Relaxed surfaces of ZrYb4N4 (C2/m)

Miller indices refer to the conventional cell with roughly a = 11.3 Å, b = 3.4 Å, c = 8.4 Å, beta = 119.9°. A slab's termination, or an adsorbate's site, needn't be the most stable one. Unless it was free, the lattice is the bulk crystal's, which may come from another functional.

A (001) slab (8 N, 8 Yb and 2 Zr atoms, net moment 2.2 μB), relaxed in r2SCAN:
18
Lattice="3.3587 0 0 -1.6793 5.6528 0 0 0 28.1167" pbc="T T F"
Yb 0 5.332 7.668
N 0 0.941 8.447
Yb 1.679 2.552 9.024
N 0 4.218 9.705
Zr 0 0.019 10.452
N 1.679 1.455 11.108
Yb 0 3.109 11.809
N 1.679 4.685 12.522
Yb 1.679 0.437 13.262
Yb 1.679 3.765 14.854
N 0 5.17 15.595
Yb 0 1.093 16.307
N 1.679 2.747 17.009
Zr 0 4.183 17.665
N 1.679 5.637 18.412
Yb 1.679 1.65 19.093
N 0 3.261 19.67
Yb 1.679 4.523 20.449

A (31-2) slab (20 N, 20 Yb and 5 Zr atoms, net moment 10.3 μB), relaxed in r2SCAN:
45
Lattice="7.5778 0 0 -0.0345 7.572 0 0 0 25.0345" pbc="T T F"
Yb 2.909 6.16 7.422
Yb 4.659 1.375 7.715
Yb 1.411 2.951 7.709
Yb 6.141 4.6 7.731
N 2.167 0.706 7.762
N 0.708 5.437 7.782
N 5.437 6.837 7.782
N 6.857 2.163 7.918
Zr -0.024 7.525 7.935
N 0.004 0.019 10.04
Yb 2.306 0.804 10.021
N 4.64 1.501 10.087
Zr 6.806 2.26 10.108
N 1.464 2.967 10.088
Yb 0.739 5.238 10.121
Yb 5.314 6.761 10.14
Yb 3.849 3.666 10.189
N 6.102 4.416 10.188
N 6.824 2.274 12.431
Yb 1.499 3.034 12.396
Yb 4.645 1.441 12.528
N 3.898 3.732 12.497
Zr 6.089 4.463 12.517
N 0.702 5.193 12.537
Yb 7.533 7.485 12.506
Yb 3.102 5.892 12.639
N 5.354 6.652 12.604
N 6.076 4.509 14.846
Yb 0.751 5.26 14.846
Yb 6.865 2.164 14.895
Yb 3.861 3.687 14.914
N 3.137 5.958 14.946
Zr 5.373 6.665 14.927
N 7.538 7.424 14.947
Yb 2.329 0.549 15.014
N 4.631 1.334 14.995
Zr 4.625 1.4 17.1
N 5.321 6.763 17.116
N 2.468 0.648 17.272
N 6.741 2.088 17.252
N 3.892 3.489 17.252
Yb 6.037 4.326 17.304
Yb 3.19 5.974 17.326
Yb 7.519 7.551 17.32
Yb 1.691 2.765 17.612

A (101) slab (20 N, 20 Yb and 5 Zr atoms, net moment 9.5 μB), relaxed in r2SCAN:
45
Lattice="3.3587 0 0 0 17.1171 0 0 0 24.9729" pbc="T T F"
Yb 0 10.166 7.597
Yb 0 0.296 7.651
Yb 0 3.563 7.741
Yb 0 13.415 7.662
N 1.679 5.325 7.846
N 1.679 8.393 7.809
N 1.679 11.883 7.791
N 1.679 1.823 7.852
Zr 0 6.867 7.937
N 0 0.162 9.994
Zr 1.679 1.761 10.037
N 0 6.906 10.039
N 0 3.359 10.096
Yb 1.679 5.121 10.134
Yb 1.679 12.113 10.133
N 0 13.703 10.121
Yb 1.679 15.432 10.07
Yb 1.679 8.531 10.151
Yb 0 17.112 12.34
N 1.679 1.725 12.378
Yb 0 3.296 12.436
N 1.679 15.326 12.428
Yb 0 7.084 12.537
N 1.679 12.171 12.545
Zr 0 13.749 12.486
N 1.679 8.655 12.595
Yb 0 10.386 12.632
Yb 1.679 1.849 14.822
Yb 1.679 5.259 14.839
Yb 1.679 15.384 14.84
N 0 3.474 14.934
N 0 7.021 14.877
Zr 1.679 8.619 14.936
Yb 1.679 12.065 14.903
N 0 13.794 14.851
N 0 10.218 14.978
Zr 0 3.513 17.035
N 1.679 5.055 17.127
N 1.679 8.556 17.121
N 1.679 1.987 17.164
Yb 0 6.817 17.232
N 1.679 15.614 17.182
Yb 0 10.084 17.322
Yb 0 14.082 17.311
Yb 0 0.214 17.376
